Relaxed structures from a DFT study of a free-standing 3.06 nm thick (111) film of TiN (Fm-3m); 25 atomic layers, both faces Ti-terminated

They can include metastable forms, forms that only their symmetry keeps from distorting, and reference structures, such as a clean host or a free molecule. Many lattices were held, and may come from another functional.

A film (12 N and 13 Ti atoms), relaxed in PBEsol:
25
Lattice="2.9943 0 0 1.4972 2.5932 0 0 0 44.3" pbc="T T F"
Ti 0 0 7.71
N 1.497 0.864 8.781
Ti 2.994 1.729 10.011
N 0 0 11.245
Ti 1.497 0.864 12.47
N 2.994 1.729 13.658
Ti 0 0 14.871
N 1.497 0.864 16.093
Ti 2.994 1.729 17.304
N 0 0 18.512
Ti 1.497 0.864 19.724
N 2.994 1.729 20.938
Ti 0 0 22.15
N 1.497 0.864 23.362
Ti 2.994 1.729 24.576
N 0 0 25.788
Ti 1.497 0.864 26.996
N 2.994 1.729 28.207
Ti 0 0 29.429
N 1.497 0.864 30.642
Ti 2.994 1.729 31.83
N 0 0 33.055
Ti 1.497 0.864 34.289
N 2.994 1.729 35.519
Ti 0 0 36.59

A film (12 N and 13 Ti atoms), relaxed in r2SCAN:
25
Lattice="2.9943 0 0 1.4972 2.5932 0 0 0 44.3" pbc="T T F"
Ti 0 0 7.531
N 1.497 0.864 8.646
Ti 2.994 1.729 9.871
N 0 0 11.125
Ti 1.497 0.864 12.366
N 2.994 1.729 13.567
Ti 0 0 14.787
N 1.497 0.864 16.028
Ti 2.994 1.729 17.255
N 0 0 18.474
Ti 1.497 0.864 19.697
N 2.994 1.729 20.926
Ti 0 0 22.15
N 1.497 0.864 23.374
Ti 2.994 1.729 24.603
N 0 0 25.826
Ti 1.497 0.864 27.045
N 2.994 1.729 28.272
Ti 0 0 29.513
N 1.497 0.864 30.733
Ti 2.994 1.729 31.934
N 0 0 33.175
Ti 1.497 0.864 34.429
N 2.994 1.729 35.654
Ti 0 0 36.769

A film (12 N and 13 Ti atoms, net moment 1.3 μB), relaxed in r2SCAN:
25
Lattice="2.9943 0 0 1.4972 2.5932 0 0 0 44.3" pbc="T T F"
Ti 0 0 7.525
N 1.497 0.864 8.65
Ti 2.994 1.729 9.872
N 0 0 11.12
Ti 1.497 0.864 12.37
N 2.994 1.729 13.568
Ti 0 0 14.785
N 1.497 0.864 16.027
Ti 2.994 1.729 17.256
N 0 0 18.473
Ti 1.497 0.864 19.697
N 2.994 1.729 20.925
Ti 0 0 22.15
N 1.497 0.864 23.375
Ti 2.994 1.729 24.603
N 0 0 25.827
Ti 1.497 0.864 27.044
N 2.994 1.729 28.273
Ti 0 0 29.515
N 1.497 0.864 30.732
Ti 2.994 1.729 31.93
N 0 0 33.18
Ti 1.497 0.864 34.428
N 2.994 1.729 35.65
Ti 0 0 36.775
